Relaxed crystal structures

Ba3CdTa2O9 (P-3m1), relaxed in HSE06:
{"group": "P-3m1", "cell": {"a": 5.88, "c": 7.267}, "sites": [["Ba", "1a", 0, 0, 0], ["Ba", "2d", "1/3", "2/3", 0.3361], ["Cd", "1b", 0, 0, 0.5], ["Ta", "2d", "1/3", "2/3", 0.8319], ["O", "3e", 0.5, 0, 0], ["O", "6i", 0.1769, 0.8231, 0.6869]]}

Ba4Ta2O9 (P-3m1), relaxed in HSE06:
{"group": "P-3m1", "cell": {"a": 5.927, "c": 8.289}, "sites": [["Ba", "1a", 0, 0, 0], ["Ba", "2d", "1/3", "2/3", 0.2574], ["Ba", "1b", 0, 0, 0.5], ["Ta", "2d", "1/3", "2/3", 0.8396], ["O", "3e", 0.5, 0, 0], ["O", "6i", 0.1752, 0.8248, 0.7249]]}

Ba4Nb2O9 (P-3m1), relaxed in HSE06:
{"group": "P-3m1", "cell": {"a": 5.927, "c": 8.309}, "sites": [["Ba", "1a", 0, 0, 0], ["Ba", "2d", "1/3", "2/3", 0.2509], ["Ba", "1b", 0, 0, 0.5], ["Nb", "2d", "1/3", "2/3", 0.8369], ["O", "3e", 0.5, 0, 0], ["O", "6i", 0.1754, 0.8246, 0.7253]]}

K2Ba2Te2O9 (P-3m1), relaxed in HSE06:
{"group": "P-3m1", "cell": {"a": 5.862, "c": 7.602}, "sites": [["K", "1a", 0, 0, 0], ["Ba", "2d", "1/3", "2/3", 0.3205], ["K", "1b", 0, 0, 0.5], ["Te", "2d", "1/3", "2/3", 0.8413], ["O", "3e", 0.5, 0, 0], ["O", "6i", 0.1806, 0.8194, 0.7099]]}

Ra2Ba2Ta2O9 (P-3m1), relaxed in HSE06:
{"group": "P-3m1", "cell": {"a": 5.971, "c": 8.533}, "sites": [["Ra", "1a", 0, 0, 0], ["Ba", "2d", "1/3", "2/3", 0.2453], ["Ra", "1b", 0, 0, 0.5], ["Ta", "2d", "1/3", "2/3", 0.841], ["O", "3e", 0.5, 0, 0], ["O", "6i", 0.1766, 0.8234, 0.7302]]}

RaBa2Th3O9 (P-3m1), relaxed in HSE06:
{"group": "P-3m1", "cell": {"a": 6.463, "c": 7.932}, "sites": [["Ra", "1a", 0, 0, 0], ["Ba", "2d", "1/3", "2/3", 0.3565], ["Th", "1b", 0, 0, 0.5], ["Th", "2d", "1/3", "2/3", 0.8365], ["O", "3e", 0.5, 0, 0], ["O", "6i", 0.1698, 0.8302, 0.6603]]}

BaThO3 (Imma), relaxed in HSE06:
{"group": "Imma", "cell": {"a": 6.373, "b": 8.954, "c": 6.38}, "sites": [["Ba", "4e", 0, 0.25, 0.5165], ["Th", "4a", 0, 0, 0], ["O", "4e", 0, 0.25, 0.1007], ["O", "8g", 0.25, 0.9425, 0.25]]}

Ba3Bi2TeO9 (P-3m1), relaxed in HSE06:
{"group": "P-3m1", "cell": {"a": 6.168, "c": 7.552}, "sites": [["Ba", "1a", 0, 0, 0], ["Ba", "2d", "1/3", "2/3", 0.3447], ["Te", "1b", 0, 0, 0.5], ["Bi", "2d", "1/3", "2/3", 0.8373], ["O", "3e", 0.5, 0, 0], ["O", "6i", 0.1476, 0.8524, 0.6466]]}

RaBa2Po3O9 (P-3m1), relaxed in HSE06:
{"group": "P-3m1", "cell": {"a": 6.243, "c": 7.645}, "sites": [["Ra", "1a", 0, 0, 0], ["Ba", "2d", "1/3", "2/3", 0.3383], ["Po", "1b", 0, 0, 0.5], ["Po", "2d", "1/3", "2/3", 0.8336], ["O", "3e", 0.5, 0, 0], ["O", "6i", 0.1678, 0.8322, 0.6642]]}

Ba3ThPo2O9 (P-3m1), relaxed in HSE06:
{"group": "P-3m1", "cell": {"a": 6.284, "c": 7.829}, "sites": [["Ba", "1a", 0, 0, 0], ["Ba", "2d", "1/3", "2/3", 0.2885], ["Th", "1b", 0, 0, 0.5], ["Po", "2d", "1/3", "2/3", 0.8278], ["O", "3e", 0.5, 0, 0], ["O", "6i", 0.1655, 0.8345, 0.677]]}

RaBa3Ta2O9 (P-3m1), relaxed in HSE06:
{"group": "P-3m1", "cell": {"a": 5.926, "c": 8.544}, "sites": [["Ba", "1a", 0, 0, 0], ["Ba", "2d", "1/3", "2/3", 0.2459], ["Ra", "1b", 0, 0, 0.5], ["Ta", "2d", "1/3", "2/3", 0.8427], ["O", "3e", 0.5, 0, 0], ["O", "6i", 0.175, 0.825, 0.7323]]}

RaBa3Ta2O9 (P-3m1), relaxed in r2SCAN:
{"group": "P-3m1", "cell": {"a": 5.929, "c": 8.555}, "sites": [["Ba", "1a", 0, 0, 0], ["Ba", "2d", "1/3", "2/3", 0.2482], ["Ra", "1b", 0, 0, 0.5], ["Ta", "2d", "1/3", "2/3", 0.8434], ["O", "3e", 0.5, 0, 0], ["O", "6i", 0.1747, 0.8253, 0.7326]]}

CsBa2Th2NbO9 (P-3m1), relaxed in HSE06:
{"group": "P-3m1", "cell": {"a": 6.169, "c": 7.78}, "sites": [["Cs", "1a", 0, 0, 0], ["Ba", "2d", "1/3", "2/3", 0.3486], ["Nb", "1b", 0, 0, 0.5], ["Th", "2d", "1/3", "2/3", 0.8295], ["O", "3e", 0.5, 0, 0], ["O", "6i", 0.1577, 0.8423, 0.6401]]}
